Relaxed structures from a DFT study of Ar on Ir's site at the 1/2⟨110⟩ 60° dislocation in Ir (Fm-3m)

They can include metastable forms and reference structures, such as a clean host or a free molecule. Learned potentials proposed many of the starting structures, and made any amorphous part.

The defect in the dipole's cell (ArIr629), relaxed in PBEsol with the first 423 atoms held:
630
Lattice="41.2196 0 -0.6772 1.2199 26.5685 0.7014 0 0 8.1259" pbc="T T T"
Ir 24.336 1.26 -0.314
Ir 26.027 3.374 -0.24
Ir 32.51 5.323 -0.163
Ir 27.737 5.492 -0.171
Ir 22.82 5.698 -0.175
Ir 37.247 5.254 -0.142
Ir 34.148 7.5 -0.118
Ir 38.822 7.468 -0.115
Ir 29.502 7.641 -0.119
Ir 24.94 7.872 -0.109
Ir 20.484 8.04 -0.073
Ir 35.735 9.694 -0.085
Ir 40.367 9.702 -0.11
Ir 31.114 9.81 -0.072
Ir 26.536 10.019 -0.053
Ir 16.011 7.983 0.024
Ir 21.998 10.23 -0.01
Ir 28.119 12.183 -0.007
Ir 23.564 12.403 0.025
Ir 17.475 10.246 0.074
Ir 19.005 12.484 0.07
Ir 25.146 14.57 0.064
Ir 15.953 14.682 0.139
Ir 20.551 14.695 0.09
Ir 22.118 16.889 0.12
Ir 12.946 10.178 0.213
Ir 14.444 12.432 0.158
Ir 11.351 14.57 0.23
Ir 23.715 19.074 0.159
Ir 11.497 7.925 0.259
Ir 9.859 12.287 0.304
Ir 23.893 25.694 0.313
Ir 8.376 9.992 0.387
Ir 5.27 12.09 0.448
Ir 6.76 14.384 0.36
Ir 2.274 7.549 0.544
Ir 6.922 7.704 0.468
Ir 3.773 9.811 0.503
Ir 2.463 0.949 0.604
Ir 3.997 3.19 0.607
Ir 0.762 5.301 0.563
Ir 5.506 5.436 0.586
Ir 0.671 11.952 0.553
Ir 7.292 1.122 0.678
Ir 8.803 3.365 0.669
Ir 10.305 5.602 0.677
Ir 12.145 1.304 0.775
Ir 17.028 1.386 0.948
Ir 13.699 3.519 0.879
Ir 21.9 1.357 1.022
Ir 18.641 3.585 1.041
Ir 23.597 3.489 1.104
Ir 15.245 5.711 1.092
Ir 34.88 5.274 1.2
Ir 39.614 5.263 1.228
Ir 30.131 5.398 1.186
Ir 25.317 5.599 1.183
Ir 20.22 5.746 1.175
Ir 36.484 7.469 1.239
Ir 41.159 7.496 1.235
Ir 31.819 7.558 1.235
Ir 27.206 7.746 1.238
Ir 18.258 8.008 1.315
Ir 22.705 7.995 1.259
Ir 33.421 9.737 1.276
Ir 38.051 9.682 1.26
Ir 28.818 9.905 1.289
Ir 24.265 10.141 1.319
Ir 19.733 10.259 1.379
Ir 25.842 12.299 1.363
Ir 21.284 12.469 1.398
Ir 22.851 14.649 1.43
Ir 5.482 23.209 1.39
Ir 6.988 25.452 1.382
Ir 13.752 7.978 1.495
Ir 15.216 10.219 1.49
Ir 16.726 12.467 1.462
Ir 13.652 14.636 1.533
Ir 18.251 14.704 1.465
Ir 24.428 16.827 1.468
Ir 15.171 16.891 1.512
Ir 19.802 16.921 1.481
Ir 12.038 19.034 1.535
Ir 16.707 19.131 1.51
Ir 21.382 19.122 1.511
Ir 8.789 21.141 1.481
Ir 13.537 21.285 1.504
Ir 18.272 21.353 1.531
Ir 10.291 23.387 1.456
Ir 15.081 23.522 1.514
Ir 11.82 25.629 1.454
Ir 12.154 12.372 1.579
Ir 9.054 14.484 1.645
Ir 10.546 16.768 1.584
Ir 7.398 18.868 1.626
Ir 23.007 21.306 1.554
Ir 24.653 23.467 1.613
Ir 19.867 23.557 1.579
Ir 16.652 25.742 1.564
Ir 21.483 25.749 1.647
Ir 9.222 7.81 1.74
Ir 10.664 10.097 1.656
Ir 7.565 12.187 1.735
Ir 5.95 16.577 1.71
Ir 6.079 9.893 1.807
Ir 4.466 14.286 1.794
Ir 1.602 3.119 1.934
Ir 3.131 5.362 1.928
Ir 4.603 7.618 1.871
Ir 1.461 9.747 1.895
Ir 2.972 12.011 1.86
Ir 4.875 1.031 1.997
Ir 6.399 3.274 1.99
Ir 7.892 5.521 1.958
Ir 9.719 1.218 2.072
Ir 11.224 3.461 2.081
Ir 14.583 1.353 2.225
Ir 19.468 1.397 2.347
Ir 16.165 3.555 2.34
Ir 12.782 5.647 2.277
Ir 24.336 1.26 2.395
Ir 21.138 3.581 2.435
Ir 26.027 3.374 2.469
Ir 32.51 5.323 2.546
Ir 27.737 5.492 2.538
Ir 17.706 5.741 2.507
Ir 22.82 5.698 2.534
Ir 37.247 5.254 2.567
Ir 34.148 7.5 2.59
Ir 38.822 7.468 2.594
Ir 29.502 7.641 2.589
Ir 24.94 7.872 2.6
Ir 20.484 8.04 2.636
Ir 35.735 9.694 2.624
Ir 40.367 9.702 2.598
Ir 31.114 9.81 2.636
Ir 16.011 7.983 2.732
Ir 26.536 10.019 2.656
Ir 21.998 10.23 2.698
Ir 28.119 12.183 2.702
Ir 23.564 12.403 2.733
Ir 4.559 25.355 2.693
Ir 17.475 10.246 2.783
Ir 19.005 12.484 2.778
Ir 25.146 14.57 2.772
Ir 15.953 14.682 2.848
Ir 20.551 14.695 2.799
Ir 17.486 16.921 2.847
Ir 22.118 16.889 2.828
Ir 6.395 21.055 2.807
Ir 11.166 21.22 2.848
Ir 7.888 23.301 2.78
Ir 12.688 23.464 2.837
Ir 9.407 25.544 2.772
Ir 12.946 10.178 2.922
Ir 14.444 12.432 2.867
Ir 11.351 14.57 2.938
Ir 12.857 16.839 2.896
Ir 9.711 18.96 2.923
Ir 14.371 19.093 2.871
Ir 19.045 19.142 2.863
Ir 23.715 19.074 2.867
Ir 15.905 21.333 2.87
Ir 20.639 21.343 2.898
Ir 17.475 23.554 2.904
Ir 14.233 25.7 2.857
Ir 11.497 7.925 2.968
Ir 9.859 12.287 3.013
Ir 8.244 16.68 2.993
Ir 22.258 23.529 2.953
Ir 23.893 25.694 3.022
Ir 19.07 25.762 2.969
Ir 8.376 9.992 3.096
Ir 6.76 14.384 3.069
Ir 5.106 18.754 3.079
Ir 6.922 7.704 3.177
Ir 3.773 9.811 3.212
Ir 5.27 12.09 3.156
Ir 2.463 0.949 3.312
Ir 3.997 3.19 3.316
Ir 0.762 5.301 3.272
Ir 5.506 5.436 3.295
Ir 2.274 7.549 3.253
Ir 0.671 11.952 3.262
Ir 7.292 1.122 3.386
Ir 8.803 3.365 3.377
Ir 10.305 5.602 3.386
Ir 12.145 1.304 3.484
Ir 13.699 3.519 3.587
Ir 17.028 1.386 3.657
Ir 21.9 1.357 3.731
Ir 18.641 3.585 3.749
Ir 23.597 3.489 3.813
Ir 15.245 5.711 3.801
Ir 34.88 5.274 3.908
Ir 39.614 5.263 3.937
Ir 30.131 5.398 3.894
Ir 25.317 5.599 3.892
Ir 20.22 5.746 3.883
Ir 36.484 7.469 3.947
Ir 41.159 7.496 3.944
Ir 31.819 7.558 3.943
Ir 27.206 7.746 3.947
Ir 18.258 8.008 4.023
Ir 22.705 7.995 3.968
Ir 33.421 9.737 3.985
Ir 38.051 9.682 3.968
Ir 28.818 9.905 3.998
Ir 24.265 10.141 4.028
Ir 19.733 10.259 4.088
Ir 25.842 12.299 4.071
Ir 21.284 12.469 4.106
Ir 22.851 14.649 4.139
Ir 5.482 23.209 4.098
Ir 6.988 25.452 4.091
Ir 13.752 7.978 4.203
Ir 15.216 10.219 4.199
Ir 16.726 12.467 4.17
Ir 13.652 14.636 4.241
Ir 18.251 14.704 4.174
Ir 24.428 16.827 4.177
Ir 15.171 16.891 4.221
Ir 19.802 16.921 4.19
Ir 12.038 19.034 4.244
Ir 16.707 19.132 4.218
Ir 21.382 19.122 4.219
Ir 8.789 21.141 4.19
Ir 13.537 21.285 4.213
Ir 18.272 21.353 4.239
Ir 10.291 23.387 4.164
Ir 15.081 23.522 4.222
Ir 11.82 25.629 4.163
Ir 12.154 12.372 4.288
Ir 10.546 16.768 4.292
Ir 7.398 18.868 4.335
Ir 23.007 21.306 4.263
Ir 24.653 23.467 4.322
Ir 19.867 23.557 4.287
Ir 16.652 25.742 4.273
Ir 9.222 7.81 4.449
Ir 10.664 10.097 4.365
Ir 7.565 12.187 4.444
Ir 9.054 14.484 4.353
Ir 5.95 16.577 4.419
Ir 21.483 25.749 4.355
Ir 6.079 9.893 4.516
Ir 4.466 14.286 4.503
Ir 1.602 3.119 4.642
Ir 3.131 5.362 4.637
Ir 4.603 7.618 4.579
Ir 1.461 9.747 4.604
Ir 2.972 12.011 4.569
Ir 4.875 1.031 4.705
Ir 6.399 3.274 4.699
Ir 7.892 5.521 4.667
Ir 9.719 1.218 4.78
Ir 11.224 3.461 4.79
Ir 14.583 1.353 4.933
Ir 16.165 3.555 5.048
Ir 12.782 5.647 4.985
Ir 24.336 1.26 5.103
Ir 19.468 1.397 5.056
Ir 21.138 3.581 5.144
Ir 26.027 3.374 5.178
Ir 27.737 5.492 5.246
Ir 17.706 5.741 5.216
Ir 22.82 5.698 5.243
Ir 32.51 5.323 5.254
Ir 37.247 5.254 5.275
Ir 34.148 7.5 5.299
Ir 38.822 7.468 5.302
Ir 29.502 7.641 5.298
Ir 24.94 7.872 5.308
Ir 20.484 8.04 5.344
Ir 35.735 9.694 5.333
Ir 40.367 9.702 5.307
Ir 31.114 9.81 5.345
Ir 16.011 7.983 5.441
Ir 26.536 10.019 5.365
Ir 21.998 10.23 5.407
Ir 28.119 12.183 5.411
Ir 23.564 12.403 5.442
Ir 4.559 25.355 5.402
Ir 17.475 10.246 5.492
Ir 19.005 12.484 5.487
Ir 25.146 14.57 5.481
Ir 20.551 14.695 5.508
Ir 22.118 16.889 5.537
Ir 6.395 21.055 5.516
Ir 7.888 23.301 5.489
Ir 12.688 23.464 5.546
Ir 9.407 25.544 5.481
Ir 12.946 10.178 5.63
Ir 14.444 12.432 5.576
Ir 11.351 14.57 5.647
Ir 15.953 14.682 5.556
Ir 12.857 16.839 5.605
Ir 17.486 16.921 5.556
Ir 9.711 18.96 5.631
Ir 14.371 19.093 5.58
Ir 19.045 19.142 5.572
Ir 23.715 19.074 5.576
Ir 11.166 21.22 5.557
Ir 15.905 21.333 5.579
Ir 20.639 21.343 5.607
Ir 17.475 23.554 5.613
Ir 14.233 25.7 5.565
Ir 11.497 7.925 5.676
Ir 9.859 12.287 5.722
Ir 8.244 16.68 5.702
Ir 22.258 23.529 5.662
Ir 23.893 25.694 5.73
Ir 19.07 25.762 5.678
Ir 8.376 9.992 5.804
Ir 6.76 14.384 5.778
Ir 5.106 18.754 5.788
Ir 6.922 7.704 5.885
Ir 3.773 9.811 5.921
Ir 5.27 12.09 5.865
Ir 2.463 0.949 6.021
Ir 3.997 3.19 6.024
Ir 0.762 5.301 5.981
Ir 5.506 5.436 6.003
Ir 2.274 7.549 5.961
Ir 0.671 11.952 5.971
Ir 7.292 1.122 6.095
Ir 8.803 3.365 6.086
Ir 10.305 5.602 6.094
Ir 12.145 1.304 6.192
Ir 13.699 3.519 6.296
Ir 17.028 1.386 6.366
Ir 21.9 1.357 6.439
Ir 23.597 3.489 6.521
Ir 18.641 3.585 6.458
Ir 15.245 5.711 6.509
Ir 34.88 5.274 6.617
Ir 39.614 5.263 6.645
Ir 30.131 5.398 6.603
Ir 25.317 5.599 6.6
Ir 20.22 5.746 6.592
Ir 36.484 7.469 6.656
Ir 41.159 7.496 6.652
Ir 31.819 7.558 6.652
Ir 27.206 7.746 6.655
Ir 18.258 8.008 6.732
Ir 22.705 7.995 6.677
Ir 33.421 9.737 6.694
Ir 38.051 9.682 6.677
Ir 28.818 9.905 6.707
Ir 24.265 10.141 6.737
Ir 19.733 10.259 6.796
Ir 25.842 12.299 6.78
Ir 21.284 12.469 6.815
Ir 22.851 14.649 6.848
Ir 5.482 23.209 6.807
Ir 6.988 25.452 6.799
Ir 13.752 7.978 6.912
Ir 15.216 10.219 6.908
Ir 16.726 12.467 6.879
Ir 18.251 14.704 6.882
Ir 24.428 16.827 6.886
Ir 15.171 16.891 6.929
Ir 19.802 16.921 6.899
Ir 16.707 19.132 6.927
Ir 21.382 19.122 6.928
Ir 8.789 21.141 6.899
Ir 13.537 21.285 6.922
Ir 18.272 21.353 6.948
Ir 10.291 23.387 6.873
Ir 15.081 23.522 6.931
Ir 11.82 25.629 6.871
Ir 12.154 12.372 6.997
Ir 13.652 14.636 6.95
Ir 10.546 16.768 7.001
Ir 7.398 18.868 7.043
Ir 12.038 19.034 6.952
Ir 23.007 21.306 6.971
Ir 24.653 23.467 7.03
Ir 19.867 23.557 6.996
Ir 16.652 25.742 6.982
Ir 10.664 10.097 7.074
Ir 9.054 14.484 7.062
Ir 5.95 16.577 7.128
Ir 21.483 25.749 7.064
Ir 9.222 7.81 7.158
Ir 6.079 9.893 7.224
Ir 7.565 12.187 7.153
Ir 4.466 14.286 7.211
Ir 3.131 5.362 7.346
Ir 4.603 7.618 7.288
Ir 1.461 9.747 7.313
Ir 2.972 12.011 7.277
Ir 4.875 1.031 7.414
Ir 1.602 3.119 7.351
Ir 6.399 3.274 7.407
Ir 7.892 5.521 7.376
Ir 9.719 1.218 7.489
Ir 11.224 3.461 7.498
Ir 14.583 1.353 7.642
Ir 12.782 5.647 7.694
Ir 19.468 1.397 7.765
Ir 16.165 3.555 7.757
Ir 21.138 3.581 7.852
Ir 17.706 5.741 7.925
Ir 4.559 25.355 8.11
Ir 6.395 21.055 8.225
Ir 7.888 23.301 8.198
Ir 9.407 25.544 8.19
Ir 12.857 16.839 8.313
Ir 17.486 16.921 8.265
Ir 9.711 18.96 8.34
Ir 14.371 19.093 8.289
Ir 19.045 19.142 8.28
Ir 11.166 21.22 8.266
Ir 15.905 21.333 8.287
Ir 20.639 21.343 8.316
Ir 12.688 23.464 8.254
Ir 17.475 23.554 8.321
Ir 14.233 25.7 8.274
Ir 8.244 16.68 8.411
Ir 22.258 23.529 8.371
Ir 19.07 25.762 8.387
Ir 5.106 18.754 8.497
Ir 29.18 1.051 -0.285
Ir 34.023 0.851 -0.242
Ir 38.846 0.851 -0.173
Ir 35.643 3.049 -0.183
Ir 30.859 3.166 -0.217
Ir 40.431 3.074 -0.125
Ir 37.293 11.893 -0.068
Ir 38.825 14.127 -0.063
Ir 40.342 16.362 -0.09
Ir 41.816 18.602 -0.086
Ir 32.69 11.984 -0.034
Ir 34.264 14.155 -0.003
Ir 29.708 14.354 0.035
Ir 35.829 16.344 0.011
Ir 31.283 16.508 0.075
Ir 26.728 16.739 0.107
Ir 37.322 18.593 0.079
Ir 32.892 18.668 0.115
Ir 28.342 18.904 0.155
Ar 35.212 20.95 0.167
Ir 30.074 21.057 0.216
Ir 25.356 21.24 0.211
Ir 40.345 20.877 0.317
Ir 31.883 23.167 0.293
Ir 27.039 23.385 0.273
Ir 28.717 25.509 0.343
Ir 3.666 16.475 0.439
Ir 37.04 23.045 0.402
Ir 33.575 25.285 0.383
Ir 2.174 14.206 0.509
Ir 41.834 23.084 0.514
Ir 38.52 25.22 0.465
Ir 36.428 0.827 1.139
Ir 31.608 0.941 1.089
Ir 26.76 1.158 1.056
Ir 28.447 3.269 1.125
Ir 38.034 3.044 1.196
Ir 33.255 3.09 1.152
Ir 41.106 14.154 1.247
Ir 34.99 11.921 1.305
Ir 39.59 11.912 1.262
Ir 30.4 12.072 1.333
Ir 36.548 14.106 1.322
Ir 38.085 16.34 1.32
Ir 3.987 20.986 1.344
Ir 2.148 25.291 1.283
Ir 31.984 14.245 1.372
Ir 27.429 14.465 1.404
Ir 33.55 16.399 1.405
Ir 29.016 16.635 1.449
Ir 39.567 18.592 1.362
Ir 35.106 18.518 1.45
Ir 30.634 18.797 1.502
Ir 26.035 18.998 1.514
Ir 38.009 20.829 1.61
Ir 32.406 20.946 1.58
Ir 27.729 21.154 1.566
Ir 29.437 23.29 1.636
Ir 34.247 23.11 1.746
Ir 31.134 25.403 1.711
Ir 26.301 25.61 1.685
Ir 2.842 18.652 1.839
Ir 39.383 23.053 1.807
Ir 36.022 25.168 1.772
Ir 0.055 0.898 1.915
Ir 1.389 16.401 1.873
Ir 40.941 25.254 1.879
Ir 29.183 1.051 2.423
Ir 38.837 0.842 2.537
Ir 34.026 0.854 2.464
Ir 35.642 3.047 2.525
Ir 30.855 3.173 2.492
Ir 1.552 20.937 2.479
Ir 40.42 3.064 2.583
Ir 37.293 11.893 2.642
Ir 38.825 14.125 2.646
Ir 40.34 16.367 2.621
Ir 41.814 18.608 2.622
Ir 32.69 11.985 2.674
Ir 34.264 14.152 2.703
Ir 29.707 14.35 2.743
Ir 35.83 16.33 2.712
Ir 3.068 23.128 2.675
Ir 31.29 16.523 2.785
Ir 26.728 16.738 2.815
Ir 37.321 18.613 2.764
Ir 32.903 18.713 2.837
Ir 28.338 18.899 2.862
Ir 30.061 21.055 2.932
Ir 25.359 21.239 2.917
Ir 34.702 20.801 3.005
Ir 40.349 20.886 3.028
Ir 36.708 22.854 3.022
Ir 31.841 23.182 3.009
Ir 27.031 23.386 2.982
Ir 3.666 16.476 3.148
Ir 33.577 25.284 3.112
Ir 28.717 25.509 3.052
Ir 2.174 14.206 3.218
Ir 41.833 23.091 3.215
Ir 38.458 25.176 3.174
Ir 36.423 0.825 3.847
Ir 31.614 0.927 3.798
Ir 26.759 1.159 3.764
Ir 28.448 3.268 3.833
Ir 38.03 3.045 3.905
Ir 33.252 3.088 3.861
Ir 34.991 11.922 4.013
Ir 39.591 11.91 3.97
Ir 30.4 12.071 4.042
Ir 36.544 14.13 4.03
Ir 41.107 14.152 3.954
Ir 38.085 16.353 4.03
Ir 2.146 25.291 3.991
Ir 31.984 14.245 4.077
Ir 27.429 14.466 4.113
Ir 33.554 16.401 4.111
Ir 35.124 18.508 4.135
Ir 39.566 18.6 4.076
Ir 3.982 20.985 4.053
Ir 29.015 16.635 4.157
Ir 30.628 18.792 4.209
Ir 26.035 18.998 4.221
Ir 32.415 20.94 4.303
Ir 37.936 20.867 4.304
Ir 27.728 21.156 4.278
Ir 29.437 23.292 4.346
Ir 34.361 23 4.439
Ir 31.135 25.402 4.424
Ir 26.301 25.61 4.393
Ir 2.842 18.652 4.547
Ir 39.424 23.048 4.505
Ir 36.033 25.179 4.486
Ir 0.059 0.898 4.623
Ir 1.389 16.401 4.581
Ir 40.939 25.255 4.587
Ir 29.184 1.051 5.132
Ir 34.026 0.85 5.173
Ir 38.855 0.855 5.243
Ir 35.643 3.048 5.234
Ir 30.855 3.172 5.2
Ir 1.523 20.941 5.185
Ir 40.427 3.07 5.291
Ir 37.292 11.896 5.347
Ir 40.341 16.365 5.325
Ir 41.818 18.602 5.329
Ir 32.691 11.984 5.382
Ir 38.824 14.127 5.353
Ir 34.263 14.153 5.414
Ir 35.831 16.309 5.429
Ir 3.073 23.125 5.382
Ir 29.709 14.356 5.45
Ir 31.29 16.517 5.493
Ir 26.727 16.738 5.524
Ir 37.315 18.631 5.495
Ir 35.504 20.765 5.466
Ir 32.886 18.682 5.561
Ir 28.339 18.902 5.573
Ir 30.063 21.055 5.63
Ir 25.356 21.238 5.623
Ir 40.364 20.875 5.739
Ir 31.855 23.166 5.711
Ir 27.032 23.386 5.689
Ir 36.898 22.979 5.809
Ir 33.57 25.278 5.809
Ir 28.717 25.509 5.76
Ir 2.174 14.207 5.926
Ir 3.666 16.475 5.856
Ir 41.836 23.092 5.929
Ir 38.489 25.208 5.869
Ir 31.602 0.946 6.504
Ir 26.761 1.157 6.472
Ir 28.445 3.271 6.542
Ir 36.432 0.831 6.556
Ir 38.033 3.045 6.614
Ir 33.256 3.086 6.567
Ir 34.989 11.922 6.722
Ir 39.59 11.911 6.678
Ir 30.399 12.071 6.75
Ir 36.55 14.102 6.743
Ir 41.106 14.153 6.662
Ir 38.083 16.349 6.733
Ir 2.148 25.292 6.699
Ir 31.982 14.238 6.788
Ir 27.429 14.464 6.821
Ir 33.55 16.393 6.824
Ir 35.105 18.486 6.819
Ir 39.569 18.583 6.777
Ir 3.989 20.984 6.765
Ir 29.013 16.633 6.865
Ir 30.627 18.797 6.92
Ir 26.035 18.996 6.93
Ir 37.969 20.83 6.989
Ir 32.38 20.918 6.982
Ir 27.7 21.152 6.987
Ir 34.241 23.099 7.079
Ir 29.425 23.286 7.054
Ir 31.13 25.399 7.134
Ir 26.301 25.61 7.102
Ir 39.394 23.049 7.2
Ir 36.034 25.168 7.192
Ir 0.055 0.898 7.333
Ir 1.389 16.401 7.291
Ir 2.842 18.651 7.256
Ir 40.946 25.253 7.294
Ir 1.523 20.932 7.889
Ir 3.055 23.123 8.088
